Relaxed structures from a DFT study of these cases:
- the reaction Ti(HCOO)* + HCOOH(g) → Ti(HCOO)2* + H* (on O) at a top Ti atom (originally bonded to 5 O) on bare anatase TiO2(101)
- a top Ti atom (originally bonded to 5 O) carrying 2 HCOO (the surface has 2 H on its O atoms) on bare anatase TiO2(101)
- a top Ti atom (originally bonded to 5 O) carrying 1 HCOO (the surface has 1 H on its O atoms) on bare anatase TiO2(101)

They can include metastable forms and reference structures, such as a clean host or a free molecule. Learned potentials proposed many of the starting structures, and made any amorphous part.

A slab (C2H4O132Ti64), relaxed in r2SCAN+rVV10 with the first 48 atoms held:
202
Lattice="12.7285 0 0 -3.7716 12.1569 0 0 0 32.5" pbc="T T F"
O 11.499 0.903 6
O 6.255 2.423 6
O 1.01 3.942 6
O 8.494 5.462 6
O 3.249 6.982 6
O -1.995 8.501 6
O 5.488 10.021 6
O 0.244 11.54 6
O 8.688 0.63 6.66
O 3.443 2.15 6.66
O 10.927 3.67 6.66
O 5.682 5.189 6.66
O 0.438 6.709 6.66
O 7.922 8.229 6.66
O 2.677 9.748 6.66
O -2.568 11.268 6.66
Ti 2.732 0.33 6.878
Ti 10.216 1.849 6.878
Ti 4.971 3.369 6.878
Ti -0.273 4.889 6.878
Ti 7.211 6.408 6.878
Ti 1.966 7.928 6.878
Ti 9.45 9.448 6.878
Ti 4.205 10.967 6.878
Ti 12.449 0.203 7.408
O 1.151 1.494 7.402
Ti 7.205 1.722 7.408
O 8.635 3.014 7.402
Ti 1.96 3.242 7.408
O 3.39 4.533 7.402
Ti 9.444 4.762 7.408
O -1.854 6.053 7.402
Ti 4.199 6.281 7.408
O 5.63 7.573 7.402
Ti -1.045 7.801 7.408
O 0.385 9.092 7.402
Ti 6.439 9.32 7.408
O 7.869 10.612 7.402
Ti 1.194 10.84 7.408
O 2.624 12.132 7.402
O 10.98 1.286 8.378
O 5.735 2.806 8.378
O 0.491 4.326 8.378
O 7.974 5.845 8.378
O 2.73 7.365 8.378
O -2.515 8.884 8.378
O 4.969 10.404 8.378
O -0.276 11.924 8.378
O 2.299 2.99 9.449
O 9.79 4.507 9.443
O 4.539 6.033 9.448
O 6.777 9.071 9.448
O -3.708 12.112 9.449
O 7.55 1.463 9.461
O -0.694 7.549 9.461
O 1.543 10.582 9.472
Ti 11.384 0.985 10.321
Ti 6.147 2.488 10.317
Ti 0.898 4.029 10.32
Ti 8.377 5.549 10.319
Ti 3.122 7.078 10.305
Ti -2.087 8.586 10.317
Ti 5.358 10.114 10.304
Ti 0.161 11.603 10.314
O 4.702 1.22 10.383
O -0.547 2.745 10.377
O 6.938 4.261 10.377
O 1.692 5.788 10.383
O 9.181 7.305 10.377
O 3.931 8.824 10.389
O -1.305 10.342 10.384
O 6.167 11.862 10.382
O 2.372 0.595 10.928
O 9.857 2.111 10.94
O 4.61 3.631 10.912
O -0.631 5.154 10.938
O 6.855 6.67 10.925
O 9.093 9.715 10.911
Ti 8.435 0.82 11.029
Ti 3.184 2.33 10.985
Ti 10.67 3.859 10.977
Ti 5.43 5.362 10.973
Ti 0.182 6.893 11.032
O 1.611 8.19 10.954
Ti 7.684 8.419 10.972
O 3.848 11.228 10.95
Ti -2.816 11.463 10.985
Ti 2.43 9.929 11.079
O 12.231 0.354 11.844
O 1.75 3.406 11.845
O 9.238 4.915 11.834
O 3.981 6.445 11.842
O 6.216 9.482 11.842
O 6.991 1.878 11.851
O -1.254 7.963 11.852
O 0.983 10.999 11.863
O 3.524 2.11 12.948
O 11.009 3.611 12.949
O 5.738 5.126 12.938
O 7.999 8.196 12.934
O -2.504 11.205 12.949
O 8.762 0.562 12.99
O 0.521 6.651 12.993
O 2.756 9.691 13.016
Ti 4.279 6.231 13.741
Ti 6.507 9.26 13.738
Ti 12.564 0.111 13.803
Ti 7.337 1.603 13.812
Ti 2.08 3.159 13.803
Ti 9.572 4.669 13.797
Ti -0.883 7.712 13.815
Ti 1.364 10.719 13.816
O 5.902 0.335 13.879
O 0.649 1.863 13.863
O 8.141 3.374 13.856
O 2.895 4.908 13.9
O 10.389 6.419 13.856
O 5.111 7.954 13.887
O -0.102 9.46 13.878
O 7.36 10.974 13.897
O 8.055 5.787 14.349
O 11.059 1.229 14.424
O 5.815 2.75 14.432
O 0.57 4.264 14.438
Ti 6.631 4.48 14.426
Ti 8.887 7.534 14.418
O -2.433 8.826 14.43
O -0.207 11.875 14.39
Ti 4.366 1.45 14.465
Ti -0.873 2.983 14.47
O 2.809 7.304 14.472
O 5.051 10.343 14.49
Ti -1.623 10.595 14.467
Ti 1.377 6.01 14.595
Ti 5.859 12.1 14.587
Ti 3.636 9.038 14.725
O 2.948 2.496 15.338
O 10.439 4.029 15.341
O 5.231 5.593 15.315
O 7.405 8.54 15.305
O -3.05 11.629 15.341
O 8.182 1.005 15.37
O -0.056 7.095 15.375
O 2.17 10.127 15.412
O 4.737 1.159 16.413
O -0.507 2.696 16.432
O 7.038 4.288 16.405
O 9.184 7.198 16.39
O -1.227 10.329 16.413
O 1.704 5.731 16.492
O 6.233 11.895 16.489
O 3.94 8.782 16.562
Ti 5.403 5.432 17.186
Ti 7.6 8.427 17.17
Ti 8.523 0.727 17.389
O 1.852 0.967 17.406
Ti 3.281 2.286 17.358
O 9.304 2.55 17.377
Ti 10.783 3.781 17.385
O 4.085 4.028 17.351
O -1.197 5.55 17.368
Ti 0.32 6.844 17.399
Ti 2.57 9.849 17.404
O 8.553 10.09 17.354
Ti -2.754 11.371 17.363
O 3.323 11.632 17.419
O 1.106 8.578 17.471
O 6.431 6.985 17.598
O 6.159 9.48 17.737
O 3.991 6.486 17.802
Ti 10.027 6.671 17.833
Ti 5.5 0.62 17.916
Ti 0.276 2.117 17.921
Ti 7.789 3.65 17.853
Ti -0.483 9.76 17.915
O 12.292 0.319 18.144
O 7.028 1.882 18.118
O 1.785 3.344 18.127
Ti 2.513 5.144 18.118
O -1.234 7.926 18.098
Ti 6.983 11.248 18.109
O 9.244 4.919 18.179
O 1.014 10.984 18.155
Ti 4.779 8.183 18.474
O 9.425 0.108 18.841
O 4.259 1.637 18.787
O 11.71 3.092 18.794
O 1.155 6.141 18.845
O 8.813 7.851 18.837
O -1.837 10.618 18.789
O 6.317 4.497 18.852
O 3.475 9.298 18.927
H 9.255 8.646 19.174
H 5.676 3.916 19.287
O 3.352 5.011 19.937
O 7.332 10.413 19.931
O 6.032 8.57 20.097
O 4.132 7.101 20.281
C 6.903 9.371 20.497
C 3.776 5.975 20.653
H 7.36 9.135 21.47
H 3.829 5.763 21.733

A slab (C2H4O132Ti64), relaxed in r2SCAN+rVV10 with the first 48 atoms held:
202
Lattice="12.7285 0 0 -3.7716 12.1569 0 0 0 32.5" pbc="T T F"
O 11.499 0.903 6
O 6.255 2.423 6
O 1.01 3.942 6
O 8.494 5.462 6
O 3.249 6.982 6
O -1.995 8.501 6
O 5.488 10.021 6
O 0.244 11.54 6
O 8.688 0.63 6.66
O 3.443 2.15 6.66
O 10.927 3.67 6.66
O 5.682 5.189 6.66
O 0.438 6.709 6.66
O 7.922 8.229 6.66
O 2.677 9.748 6.66
O -2.568 11.268 6.66
Ti 2.732 0.33 6.878
Ti 10.216 1.849 6.878
Ti 4.971 3.369 6.878
Ti -0.273 4.889 6.878
Ti 7.211 6.408 6.878
Ti 1.966 7.928 6.878
Ti 9.45 9.448 6.878
Ti 4.205 10.967 6.878
Ti 12.449 0.203 7.408
O 1.151 1.494 7.402
Ti 7.205 1.722 7.408
O 8.635 3.014 7.402
Ti 1.96 3.242 7.408
O 3.39 4.533 7.402
Ti 9.444 4.762 7.408
O -1.854 6.053 7.402
Ti 4.199 6.281 7.408
O 5.63 7.573 7.402
Ti -1.045 7.801 7.408
O 0.385 9.092 7.402
Ti 6.439 9.32 7.408
O 7.869 10.612 7.402
Ti 1.194 10.84 7.408
O 2.624 12.132 7.402
O 10.98 1.286 8.378
O 5.735 2.806 8.378
O 0.491 4.326 8.378
O 7.974 5.845 8.378
O 2.73 7.365 8.378
O -2.515 8.884 8.378
O 4.969 10.404 8.378
O -0.276 11.924 8.378
O 2.299 2.991 9.448
O 9.79 4.507 9.445
O 4.538 6.033 9.447
O 6.775 9.072 9.448
O -3.708 12.114 9.449
O 7.551 1.462 9.461
O -0.694 7.548 9.462
O 1.543 10.582 9.473
Ti 11.387 0.987 10.321
Ti 6.14 2.495 10.307
Ti 0.895 4.031 10.319
Ti 8.38 5.553 10.318
Ti 3.119 7.078 10.303
Ti -2.087 8.583 10.316
Ti 5.363 10.105 10.316
Ti 0.16 11.601 10.316
O 4.704 1.219 10.384
O -0.549 2.746 10.377
O 6.938 4.261 10.376
O 1.69 5.789 10.382
O 9.182 7.305 10.38
O 3.929 8.823 10.39
O -1.305 10.343 10.384
O 6.165 11.864 10.379
O 2.373 0.596 10.924
O 9.856 2.111 10.943
O 4.612 3.63 10.91
O -0.632 5.153 10.943
O 6.854 6.672 10.919
O 9.093 9.717 10.908
Ti 8.442 0.812 11.018
Ti 3.181 2.328 10.984
Ti 10.668 3.859 10.983
Ti 5.433 5.366 10.971
Ti 0.181 6.894 11.038
O 1.611 8.19 10.956
Ti 7.68 8.425 10.977
O 3.848 11.228 10.956
Ti -2.816 11.461 10.986
Ti 2.431 9.929 11.08
O 12.227 0.352 11.844
O 6.992 1.878 11.849
O 1.748 3.405 11.843
O 9.234 4.914 11.835
O 3.978 6.444 11.839
O 6.217 9.485 11.847
O -1.251 7.967 11.852
O 0.983 10.998 11.865
O 3.519 2.108 12.947
O 5.74 5.132 12.932
O 7.997 8.197 12.925
O -2.503 11.213 12.947
O 8.763 0.562 13
O 11.003 3.609 12.954
O 0.519 6.653 12.997
O 2.757 9.691 13.022
Ti 4.267 6.229 13.735
Ti 12.571 0.118 13.804
Ti 7.311 1.623 13.767
Ti 2.074 3.164 13.799
Ti 9.577 4.682 13.799
Ti -0.887 7.709 13.816
Ti 6.521 9.233 13.777
Ti 1.361 10.717 13.819
O 5.897 0.341 13.874
O 0.643 1.866 13.862
O 8.139 3.373 13.862
O 2.885 4.911 13.891
O 10.393 6.418 13.85
O 5.104 7.954 13.887
O -0.098 9.461 13.884
O 7.352 10.981 13.907
O 8.054 5.791 14.346
O 11.056 1.23 14.434
O 5.811 2.752 14.421
O 0.565 4.265 14.434
Ti 6.633 4.49 14.422
Ti 8.878 7.549 14.423
O -2.435 8.833 14.405
O -0.207 11.875 14.396
Ti 4.357 1.452 14.467
Ti -0.878 2.988 14.482
O 2.804 7.302 14.48
O 5.057 10.34 14.519
Ti -1.625 10.592 14.468
Ti 1.37 6.012 14.609
Ti 5.874 12.087 14.57
Ti 3.634 9.039 14.727
O 2.946 2.504 15.335
O 10.44 4.047 15.345
O 5.207 5.575 15.3
O 7.42 8.528 15.298
O -3.05 11.631 15.336
O 8.151 1.006 15.37
O -0.064 7.095 15.382
O 2.177 10.136 15.417
O 4.732 1.165 16.415
O -0.512 2.708 16.435
O 7.026 4.306 16.4
O 9.211 7.224 16.373
O -1.24 10.311 16.411
O 1.682 5.714 16.5
O 6.205 11.946 16.524
O 3.929 8.769 16.568
Ti 5.37 5.414 17.17
Ti 7.681 8.308 17.25
Ti 8.431 0.79 17.251
O 9.269 2.567 17.343
O 4.063 4.021 17.349
O 8.526 10.111 17.335
O 1.847 0.978 17.372
Ti 3.265 2.294 17.358
Ti 10.777 3.823 17.392
O -1.183 5.54 17.418
Ti 0.286 6.824 17.407
Ti 2.549 9.836 17.411
Ti -2.73 11.406 17.37
O 3.316 11.647 17.42
O 6.362 6.982 17.546
O 1.105 8.578 17.476
O 6.171 9.463 17.717
O 3.957 6.475 17.794
Ti 5.475 0.619 17.923
Ti 0.243 2.115 17.929
Ti 7.797 3.69 17.853
Ti 9.967 6.759 17.911
Ti -0.497 9.756 17.92
Ti 7.043 11.116 18.008
O 12.3 0.315 18.136
O 7.025 1.878 18.128
Ti 2.487 5.144 18.135
O -1.229 7.943 18.112
O 1.774 3.334 18.151
O 9.237 4.911 18.182
O 1.015 10.984 18.16
Ti 4.765 8.17 18.432
O 8.701 7.736 18.731
O 4.241 1.638 18.793
O 11.678 3.076 18.8
O 6.294 4.496 18.843
O -1.805 10.686 18.784
O 9.419 0.154 18.858
O 1.149 6.15 18.859
O 3.496 9.329 18.921
H 5.654 3.91 19.272
H 5.309 12.151 19.743
O 3.355 5.027 19.947
O 7.224 10.474 19.91
O 6.088 8.522 20.046
O 4.13 7.127 20.257
C 6.937 9.35 20.427
C 3.785 6.001 20.645
H 7.503 9.092 21.332
H 3.855 5.802 21.726

A slab (C2H4O132Ti64), relaxed in r2SCAN+rVV10 with the first 48 atoms held:
202
Lattice="12.7285 0 0 -3.7716 12.1569 0 0 0 32.5" pbc="T T F"
O 11.499 0.903 6
O 6.255 2.423 6
O 1.01 3.942 6
O 8.494 5.462 6
O 3.249 6.982 6
O -1.995 8.501 6
O 5.488 10.021 6
O 0.244 11.54 6
O 8.688 0.63 6.66
O 3.443 2.15 6.66
O 10.927 3.67 6.66
O 5.682 5.189 6.66
O 0.438 6.709 6.66
O 7.922 8.229 6.66
O 2.677 9.748 6.66
O -2.568 11.268 6.66
Ti 2.732 0.33 6.878
Ti 10.216 1.849 6.878
Ti 4.971 3.369 6.878
Ti -0.273 4.889 6.878
Ti 7.211 6.408 6.878
Ti 1.966 7.928 6.878
Ti 9.45 9.448 6.878
Ti 4.205 10.967 6.878
Ti 12.449 0.203 7.408
O 1.151 1.494 7.402
Ti 7.205 1.722 7.408
O 8.635 3.014 7.402
Ti 1.96 3.242 7.408
O 3.39 4.533 7.402
Ti 9.444 4.762 7.408
O -1.854 6.053 7.402
Ti 4.199 6.281 7.408
O 5.63 7.573 7.402
Ti -1.045 7.801 7.408
O 0.385 9.092 7.402
Ti 6.439 9.32 7.408
O 7.869 10.612 7.402
Ti 1.194 10.84 7.408
O 2.624 12.132 7.402
O 10.98 1.286 8.378
O 5.735 2.806 8.378
O 0.491 4.326 8.378
O 7.974 5.845 8.378
O 2.73 7.365 8.378
O -2.515 8.884 8.378
O 4.969 10.404 8.378
O -0.276 11.924 8.378
O 9.792 4.508 9.446
O 6.778 9.066 9.443
O 7.55 1.468 9.46
O 2.301 2.989 9.451
O 4.543 6.034 9.45
O -0.695 7.546 9.462
O 1.54 10.587 9.453
O -3.708 12.111 9.45
Ti 11.386 0.986 10.322
Ti 6.152 2.489 10.317
Ti 0.897 4.029 10.323
Ti 8.382 5.547 10.321
Ti 3.125 7.074 10.308
Ti -2.09 8.577 10.318
Ti 5.369 10.111 10.314
Ti 0.13 11.622 10.325
O 4.699 1.224 10.381
O -0.544 2.745 10.38
O 6.938 4.262 10.38
O 1.692 5.788 10.381
O 9.182 7.301 10.376
O 3.931 8.823 10.386
O -1.311 10.34 10.382
O 6.169 11.864 10.382
O 2.373 0.593 10.932
O 9.858 2.114 10.934
O 4.61 3.633 10.917
O -0.629 5.152 10.945
O 6.855 6.668 10.933
O 1.61 8.192 10.943
O 9.091 9.712 10.912
O 3.848 11.231 10.938
Ti 8.438 0.818 11.029
Ti 3.188 2.34 10.987
Ti 10.67 3.858 10.983
Ti 5.43 5.365 10.977
Ti 0.184 6.894 11.032
Ti 7.675 8.42 10.972
Ti 2.414 9.945 11.001
Ti -2.827 11.453 10.987
O 12.231 0.352 11.848
O 1.755 3.408 11.849
O 9.24 4.911 11.839
O 3.974 6.428 11.843
O 6.237 9.485 11.834
O 0.976 10.995 11.846
O 6.989 1.876 11.854
O -1.255 7.952 11.854
O 8.014 8.19 12.937
O 8.776 0.577 12.981
O 3.528 2.103 12.953
O 11.011 3.601 12.957
O 5.742 5.118 12.951
O 0.532 6.651 12.997
O 2.752 9.709 12.965
O -2.498 11.201 12.95
Ti 12.579 0.106 13.81
Ti 7.349 1.596 13.812
Ti 2.086 3.151 13.81
Ti 9.588 4.669 13.804
Ti 4.293 6.209 13.75
Ti -0.889 7.693 13.817
O 5.116 7.946 13.819
Ti 6.563 9.238 13.77
Ti 1.322 10.734 13.829
O 5.906 0.33 13.879
O 0.657 1.86 13.868
O 8.144 3.37 13.869
O 2.902 4.901 13.906
O 10.393 6.41 13.864
O -0.113 9.449 13.862
O 7.392 10.96 13.908
O 11.068 1.217 14.44
O 5.821 2.744 14.445
O 0.575 4.262 14.439
Ti 6.645 4.475 14.441
O 8.06 5.781 14.356
O -2.437 8.817 14.429
O 5.063 10.35 14.39
O -0.2 11.862 14.395
Ti 4.378 1.456 14.471
Ti -0.869 2.977 14.485
O 2.822 7.303 14.481
Ti 8.867 7.532 14.451
Ti 3.622 9.054 14.485
Ti -1.634 10.57 14.472
Ti 1.38 6.004 14.601
Ti 5.871 12.085 14.58
O 2.961 2.49 15.346
O 10.451 4.03 15.35
O 5.231 5.603 15.334
O 7.387 8.503 15.328
O -3.035 11.623 15.345
O 8.194 0.98 15.364
O -0.052 7.072 15.381
O 2.159 10.062 15.371
O 4.747 1.131 16.412
O -0.488 2.693 16.437
O 7.041 4.3 16.412
O 9.21 7.21 16.394
O 4.104 8.933 16.394
O -1.221 10.294 16.409
O 1.724 5.706 16.503
O 6.211 11.801 16.483
H 4.978 9.308 16.66
Ti 5.397 5.397 17.202
Ti 7.732 8.35 17.303
O 8.554 10.071 17.349
Ti 8.543 0.7 17.389
O 1.864 0.952 17.396
Ti 3.282 2.257 17.374
O 9.31 2.519 17.355
Ti 10.798 3.793 17.402
O 4.09 4.01 17.364
O -1.161 5.517 17.422
Ti 0.304 6.795 17.407
O 1.146 8.544 17.443
Ti 2.563 9.806 17.397
Ti -2.74 11.357 17.374
O 3.346 11.583 17.422
O 6.366 6.969 17.683
Ti 7.82 3.632 17.844
O 6.177 9.409 17.849
Ti 5.53 0.597 17.907
Ti 0.275 2.1 17.929
O 3.996 6.457 17.91
Ti 9.983 6.725 17.917
Ti -0.476 9.731 17.913
O 12.301 0.295 18.131
O 7.04 1.844 18.107
Ti 2.515 5.139 18.134
O -1.199 7.921 18.101
Ti 6.991 11.195 18.119
O 1.8 3.317 18.151
O 9.254 4.877 18.174
O 1.072 10.928 18.154
O 9.454 0.098 18.838
O 4.279 1.598 18.788
O 11.71 3.058 18.805
O 8.744 7.713 18.762
Ti 4.951 7.987 18.772
O 3.563 9.114 18.816
O -1.778 10.653 18.781
O 6.322 4.436 18.857
O 1.17 6.129 18.864
H 5.697 3.803 19.24
O 3.335 4.952 20.006
O 7.388 10.436 19.962
O 6.192 8.546 20.291
O 4.382 6.911 20.43
C 7.083 9.388 20.579
C 3.884 5.805 20.748
H 7.654 9.181 21.494
H 3.942 5.548 21.816

A slab (C2H4O132Ti64), relaxed in r2SCAN+rVV10 with the first 48 atoms held:
202
Lattice="12.7285 0 0 -3.7716 12.1569 0 0 0 32.5" pbc="T T F"
O 11.499 0.903 6
O 6.255 2.423 6
O 1.01 3.942 6
O 8.494 5.462 6
O 3.249 6.982 6
O -1.995 8.501 6
O 5.488 10.021 6
O 0.244 11.54 6
O 8.688 0.63 6.66
O 3.443 2.15 6.66
O 10.927 3.67 6.66
O 5.682 5.189 6.66
O 0.438 6.709 6.66
O 7.922 8.229 6.66
O 2.677 9.748 6.66
O -2.568 11.268 6.66
Ti 2.732 0.33 6.878
Ti 10.216 1.849 6.878
Ti 4.971 3.369 6.878
Ti -0.273 4.889 6.878
Ti 7.211 6.408 6.878
Ti 1.966 7.928 6.878
Ti 9.45 9.448 6.878
Ti 4.205 10.967 6.878
Ti 12.449 0.203 7.408
O 1.151 1.494 7.402
Ti 7.205 1.722 7.408
O 8.635 3.014 7.402
Ti 1.96 3.242 7.408
O 3.39 4.533 7.402
Ti 9.444 4.762 7.408
O -1.854 6.053 7.402
Ti 4.199 6.281 7.408
O 5.63 7.573 7.402
Ti -1.045 7.801 7.408
O 0.385 9.092 7.402
Ti 6.439 9.32 7.408
O 7.869 10.612 7.402
Ti 1.194 10.84 7.408
O 2.624 12.132 7.402
O 10.98 1.286 8.378
O 5.735 2.806 8.378
O 0.491 4.326 8.378
O 7.974 5.845 8.378
O 2.73 7.365 8.378
O -2.515 8.884 8.378
O 4.969 10.404 8.378
O -0.276 11.924 8.378
O 2.299 2.99 9.446
O 9.791 4.509 9.446
O 4.535 6.033 9.445
O 6.776 9.072 9.446
O -3.709 12.112 9.447
O 7.551 1.462 9.462
O -0.693 7.547 9.46
O 1.546 10.584 9.473
Ti 11.386 0.991 10.32
Ti 6.142 2.495 10.308
Ti 0.895 4.033 10.32
Ti 8.376 5.549 10.319
Ti 3.124 7.077 10.314
Ti -2.093 8.582 10.317
Ti 5.365 10.107 10.316
Ti 0.156 11.605 10.318
O 4.704 1.219 10.384
O -0.55 2.749 10.376
O 6.935 4.26 10.376
O 1.689 5.79 10.381
O 9.181 7.303 10.379
O 3.93 8.827 10.388
O -1.304 10.34 10.385
O 6.165 11.866 10.379
O 2.373 0.594 10.92
O 9.857 2.113 10.942
O 4.609 3.63 10.912
O 6.851 6.672 10.913
O 9.094 9.714 10.91
Ti 8.444 0.813 11.023
Ti 3.181 2.331 10.983
Ti 10.667 3.862 10.987
O -0.63 5.155 10.952
Ti 5.424 5.369 10.97
Ti 0.183 6.897 11.028
O 1.61 8.193 10.951
Ti 7.676 8.421 10.975
O 3.85 11.227 10.965
Ti -2.818 11.46 10.982
Ti 2.429 9.932 11.068
O 12.23 0.356 11.842
O 6.991 1.875 11.85
O 1.749 3.405 11.839
O 9.228 4.913 11.837
O 3.978 6.449 11.842
O 6.223 9.487 11.842
O -1.255 7.956 11.85
O 0.987 10.997 11.864
O 3.511 2.101 12.947
O 5.743 5.135 12.922
O 7.992 8.185 12.926
O -2.501 11.212 12.942
O 8.77 0.57 13.001
O 10.998 3.608 12.955
O 0.542 6.674 12.999
O 2.753 9.674 13.027
Ti 12.573 0.125 13.8
Ti 7.313 1.622 13.768
Ti 2.079 3.169 13.8
Ti 9.563 4.672 13.803
Ti 4.293 6.218 13.771
Ti -0.904 7.708 13.813
Ti 6.528 9.236 13.777
Ti 1.348 10.721 13.821
O 5.896 0.335 13.88
O 0.646 1.872 13.858
O 8.136 3.368 13.867
O 2.873 4.926 13.87
O 10.383 6.416 13.852
O 5.099 7.963 13.878
O -0.11 9.461 13.875
O 7.357 10.986 13.901
O 11.062 1.231 14.445
O 5.804 2.75 14.396
O 0.562 4.273 14.424
Ti 6.609 4.495 14.421
O 8.046 5.784 14.366
Ti 8.866 7.544 14.433
O -2.442 8.829 14.409
O -0.207 11.874 14.41
Ti 4.357 1.456 14.469
Ti -0.877 2.994 14.483
O 5.056 10.35 14.491
Ti -1.631 10.59 14.462
Ti 1.361 6.015 14.593
O 2.84 7.284 14.603
Ti 5.88 12.09 14.577
Ti 3.635 9.068 14.699
O 2.96 2.528 15.335
O 10.43 4.035 15.343
O 5.207 5.554 15.297
O 7.421 8.548 15.299
O -3.043 11.64 15.328
O 8.151 0.998 15.373
O -0.078 7.085 15.374
O 2.158 10.122 15.408
O 4.751 1.198 16.423
O -0.494 2.723 16.425
O 6.974 4.256 16.397
O 9.193 7.221 16.384
O -1.25 10.303 16.409
O 1.638 5.679 16.512
O 6.2 11.912 16.528
O 3.987 8.871 16.574
H 3.525 6.916 16.749
Ti 8.45 0.804 17.255
Ti 5.512 5.3 17.263
Ti 7.676 8.303 17.266
O 8.546 10.126 17.332
O 1.86 0.999 17.356
Ti 3.293 2.306 17.374
O 9.29 2.532 17.356
Ti 10.738 3.802 17.388
O 4.043 4.069 17.39
O -1.218 5.544 17.392
Ti 0.227 6.818 17.397
O 1.07 8.566 17.429
Ti 2.518 9.849 17.414
Ti -2.701 11.418 17.357
O 3.307 11.632 17.442
O 6.281 7.038 17.469
O 3.817 6.582 17.616
O 6.223 9.475 17.828
Ti 5.483 0.615 17.931
Ti 0.247 2.137 17.923
Ti 7.725 3.69 17.924
Ti 9.937 6.73 17.923
Ti -0.507 9.739 17.918
Ti 7.114 11.175 18.028
O 12.319 0.337 18.129
O 7.031 1.856 18.148
Ti 2.395 5.125 18.148
O -1.263 7.937 18.127
O 0.999 10.977 18.149
O 1.769 3.331 18.197
O 9.244 4.887 18.178
Ti 4.818 8.31 18.42
O 6.395 4.594 18.747
O 8.644 7.696 18.741
O 4.223 1.608 18.795
O 11.674 3.075 18.796
O -1.795 10.704 18.778
O 9.429 0.155 18.851
O 1.074 6.132 18.867
O 3.35 9.192 18.928
H 9.23 0.257 19.783
O 3.421 5.198 19.87
O 4.902 6.89 19.899
O 7.343 10.644 19.935
O 5.654 9.182 20.288
C 4.362 5.865 20.37
C 6.647 9.837 20.635
H 4.756 5.503 21.328
H 6.981 9.738 21.68
